Relaxed structures: monolayer MoSi2N4 on Tl(10-10)

The learned potential PET-MAD placed the sheet on the contact. DFT then relaxed the sheet and the contact's outer planes.

The sheet on a slab of the contact (Mo16N64Si32Tl36), relaxed in r2SCAN+rVV10:
148
Lattice="-2.8893 10.0088 0 -11.5571 0 0 0 0 30.5522" pbc="T T F"
Tl -3.13 0.834 6.492
Tl -9.39 2.502 6.492
Tl -4.093 4.17 6.492
Tl -10.353 5.838 6.492
Tl -5.056 7.507 6.492
Tl -11.316 9.175 6.492
Tl 0 0 7.45
Tl -6.26 1.668 7.45
Tl -0.963 3.336 7.45
Tl -7.223 5.004 7.45
Tl -1.926 6.673 7.45
Tl -8.186 8.341 7.45
Tl -8.909 0.834 9.493
Tl -3.612 2.502 9.493
Tl -9.872 4.17 9.493
Tl -4.575 5.838 9.493
Tl -10.835 7.507 9.493
Tl -5.538 9.175 9.493
Tl -5.779 0 10.457
Tl -0.481 1.668 10.457
Tl -6.742 3.336 10.457
Tl -1.445 5.004 10.457
Tl -7.705 6.673 10.457
Tl -2.408 8.341 10.457
Tl -10.354 5.837 12.544
Tl -5.058 7.515 12.54
Tl -11.319 9.167 12.542
Tl -3.126 0.842 12.559
Tl -9.387 2.502 12.552
Tl -4.098 4.17 12.555
Tl -11.558 0.009 13.424
Tl -6.255 1.656 13.405
Tl -12.523 3.351 13.408
Tl -7.217 5.007 13.422
Tl -1.936 6.673 13.42
Tl -8.188 8.339 13.422
N -11.529 1.318 16.674
N -8.639 1.318 16.667
N -5.75 1.318 16.675
N -2.86 1.318 16.666
N -10.084 3.82 16.667
N -7.195 3.82 16.674
N -4.305 3.82 16.666
N -1.416 3.82 16.675
N -11.529 6.322 16.669
N -8.639 6.322 16.67
N -5.75 6.321 16.668
N -2.861 6.322 16.673
N -12.973 8.824 16.671
N -10.083 8.825 16.668
N -7.195 8.824 16.672
N -4.305 8.824 16.669
Si -10.083 2.153 17.167
Si -7.197 2.152 17.171
Si -4.303 2.153 17.168
Si -1.417 2.15 17.171
Si -11.527 4.655 17.169
Si -8.641 4.654 17.169
Si -5.748 4.654 17.169
Si -2.863 4.654 17.17
Si -12.972 7.157 17.171
Si -10.084 7.156 17.166
Si -7.194 7.155 17.169
Si -4.307 7.157 17.167
Si -11.528 9.659 17.166
Si -8.64 9.657 17.172
Si -5.749 9.659 17.167
Si -2.86 9.657 17.17
N -10.084 2.152 18.899
N -7.195 2.152 18.901
N -4.305 2.152 18.899
N -1.417 2.151 18.901
N -11.528 4.654 18.9
N -8.64 4.654 18.9
N -5.75 4.654 18.9
N -2.861 4.654 18.901
N -12.973 7.156 18.901
N -10.084 7.156 18.899
N -7.194 7.156 18.9
N -4.306 7.156 18.899
N -11.528 9.659 18.898
N -8.639 9.658 18.901
N -5.75 9.659 18.899
N -2.861 9.658 18.901
Mo -10.084 0.484 20.144
Mo -7.195 0.483 20.145
Mo -4.305 0.484 20.145
Mo -1.416 0.483 20.145
Mo -11.528 2.986 20.145
Mo -8.64 2.986 20.145
Mo -5.75 2.986 20.145
Mo -2.861 2.986 20.146
Mo -12.973 5.488 20.145
Mo -10.084 5.488 20.145
Mo -7.195 5.488 20.145
Mo -4.306 5.488 20.145
Mo -11.528 7.99 20.144
Mo -8.639 7.99 20.145
Mo -5.75 7.99 20.144
Mo -2.861 7.99 20.145
N -10.084 2.151 21.389
N -7.195 2.152 21.389
N -4.306 2.151 21.389
N -1.416 2.151 21.389
N -11.529 4.654 21.389
N -8.64 4.654 21.389
N -5.75 4.654 21.389
N -2.861 4.654 21.389
N -12.973 7.156 21.389
N -10.084 7.156 21.389
N -7.195 7.156 21.389
N -4.306 7.156 21.389
N -11.529 9.658 21.389
N -8.639 9.658 21.389
N -5.75 9.658 21.389
N -2.861 9.658 21.389
Si -10.084 2.151 23.123
Si -7.195 2.151 23.123
Si -4.306 2.151 23.123
Si -1.416 2.151 23.123
Si -11.529 4.654 23.123
Si -8.64 4.654 23.123
Si -5.75 4.654 23.123
Si -2.861 4.654 23.123
Si -12.974 7.156 23.123
Si -10.084 7.156 23.123
Si -7.195 7.156 23.123
Si -4.306 7.156 23.123
Si -11.529 9.658 23.123
Si -8.64 9.658 23.123
Si -5.75 9.658 23.123
Si -2.861 9.658 23.123
N -11.529 1.317 23.619
N -8.64 1.317 23.619
N -5.75 1.317 23.62
N -2.861 1.317 23.619
N -10.084 3.82 23.619
N -7.195 3.82 23.619
N -4.306 3.82 23.619
N -1.416 3.82 23.62
N -11.529 6.322 23.619
N -8.64 6.322 23.619
N -5.75 6.322 23.619
N -2.861 6.322 23.619
N -12.973 8.824 23.619
N -10.084 8.824 23.619
N -7.195 8.824 23.619
N -4.306 8.824 23.619

The sheet on a slab of the contact (Mo16N64Si32Tl48), relaxed in r2SCAN+rVV10:
160
Lattice="-2.8893 10.0088 0 -11.5571 0 0 0 0 33.7602" pbc="T T F"
Tl -8.909 0.834 6.827
Tl -3.612 2.502 6.827
Tl -9.872 4.17 6.827
Tl -4.575 5.838 6.827
Tl -10.835 7.507 6.827
Tl -5.538 9.175 6.827
Tl -5.779 0 7.719
Tl -0.481 1.668 7.719
Tl -6.742 3.336 7.719
Tl -1.445 5.004 7.719
Tl -7.705 6.673 7.719
Tl -2.408 8.341 7.719
Tl -3.13 0.834 9.761
Tl -9.39 2.502 9.761
Tl -4.093 4.17 9.761
Tl -10.353 5.838 9.761
Tl -5.056 7.507 9.761
Tl -11.316 9.175 9.761
Tl 0 0 10.739
Tl -6.26 1.668 10.739
Tl -0.963 3.336 10.739
Tl -7.223 5.004 10.739
Tl -1.926 6.673 10.739
Tl -8.186 8.341 10.739
Tl -8.909 0.834 12.784
Tl -3.612 2.502 12.784
Tl -9.872 4.17 12.784
Tl -4.575 5.838 12.784
Tl -10.835 7.507 12.784
Tl -5.538 9.175 12.784
Tl -5.779 0 13.714
Tl -0.481 1.668 13.714
Tl -6.742 3.336 13.714
Tl -1.445 5.004 13.714
Tl -7.705 6.673 13.714
Tl -2.408 8.341 13.714
Tl -9.38 2.503 15.839
Tl -4.095 4.166 15.845
Tl -10.352 5.833 15.836
Tl -5.051 7.511 15.829
Tl -11.307 9.17 15.831
Tl -3.12 0.836 15.86
Tl -11.546 0.012 16.611
Tl -6.244 1.656 16.606
Tl -12.52 3.345 16.606
Tl -7.214 5.005 16.622
Tl -1.929 6.673 16.613
Tl -8.174 8.334 16.612
N -8.738 1.109 19.844
N -2.959 1.109 19.843
N -10.183 3.611 19.845
N -4.404 3.611 19.844
N -11.627 6.113 19.847
N -8.737 6.114 19.847
N -5.849 6.113 19.846
N -2.959 6.113 19.849
N -13.072 8.615 19.85
N -10.182 8.616 19.845
N -4.404 8.616 19.846
N -11.627 1.109 19.851
N -5.849 1.109 19.852
N -7.293 3.611 19.85
N -1.515 3.611 19.852
N -7.293 8.616 19.851
Si -10.181 1.944 20.345
Si -7.296 1.943 20.349
Si -4.402 1.944 20.346
Si -1.516 1.942 20.349
Si -11.625 4.446 20.348
Si -8.739 4.445 20.346
Si -5.847 4.445 20.346
Si -2.961 4.445 20.347
Si -13.07 6.948 20.349
Si -10.183 6.948 20.344
Si -7.293 6.946 20.348
Si -4.405 6.948 20.345
Si -8.739 9.449 20.35
Si -2.959 9.448 20.349
Si -11.627 9.45 20.344
Si -5.847 9.45 20.345
N -10.182 1.944 22.077
N -7.293 1.943 22.079
N -4.403 1.944 22.078
N -1.515 1.943 22.079
N -11.627 4.445 22.079
N -8.738 4.446 22.078
N -5.848 4.445 22.078
N -2.959 4.445 22.078
N -13.072 6.947 22.079
N -10.182 6.948 22.077
N -7.293 6.947 22.079
N -4.404 6.948 22.078
N -8.738 9.45 22.08
N -2.959 9.449 22.079
N -11.626 9.45 22.077
N -5.848 9.45 22.077
Mo -10.182 0.275 23.322
Mo -7.293 0.275 23.323
Mo -4.404 0.275 23.323
Mo -1.515 0.275 23.323
Mo -11.627 2.777 23.323
Mo -8.738 2.778 23.323
Mo -5.848 2.777 23.322
Mo -2.959 2.777 23.323
Mo -13.072 5.279 23.323
Mo -10.182 5.28 23.323
Mo -7.293 5.279 23.322
Mo -4.404 5.28 23.323
Mo -11.627 7.782 23.322
Mo -8.738 7.781 23.323
Mo -5.848 7.782 23.322
Mo -2.959 7.781 23.323
N -10.182 1.943 24.566
N -7.293 1.943 24.566
N -4.404 1.943 24.566
N -1.514 1.943 24.567
N -11.627 4.445 24.566
N -8.738 4.446 24.566
N -5.848 4.445 24.566
N -2.959 4.446 24.567
N -13.071 6.947 24.566
N -10.182 6.948 24.566
N -7.293 6.947 24.566
N -4.404 6.948 24.566
N -11.627 9.45 24.566
N -8.738 9.45 24.567
N -5.848 9.45 24.566
N -2.959 9.45 24.567
Si -10.182 1.943 26.301
Si -7.293 1.943 26.301
Si -4.404 1.943 26.301
Si -1.514 1.943 26.301
Si -11.627 4.445 26.301
Si -8.738 4.445 26.301
Si -5.848 4.445 26.301
Si -2.959 4.445 26.301
Si -13.072 6.947 26.301
Si -10.182 6.948 26.301
Si -7.293 6.947 26.301
Si -4.404 6.948 26.301
Si -11.627 9.45 26.301
Si -8.738 9.45 26.301
Si -5.848 9.45 26.301
Si -2.959 9.45 26.301
N -11.627 1.109 26.797
N -8.738 1.109 26.797
N -5.848 1.109 26.797
N -2.959 1.109 26.797
N -10.182 3.611 26.797
N -7.293 3.611 26.797
N -4.404 3.611 26.797
N -1.514 3.611 26.797
N -11.627 6.114 26.797
N -8.738 6.114 26.797
N -5.848 6.113 26.797
N -2.959 6.114 26.797
N -13.072 8.616 26.797
N -10.182 8.616 26.797
N -7.293 8.616 26.797
N -4.404 8.616 26.797
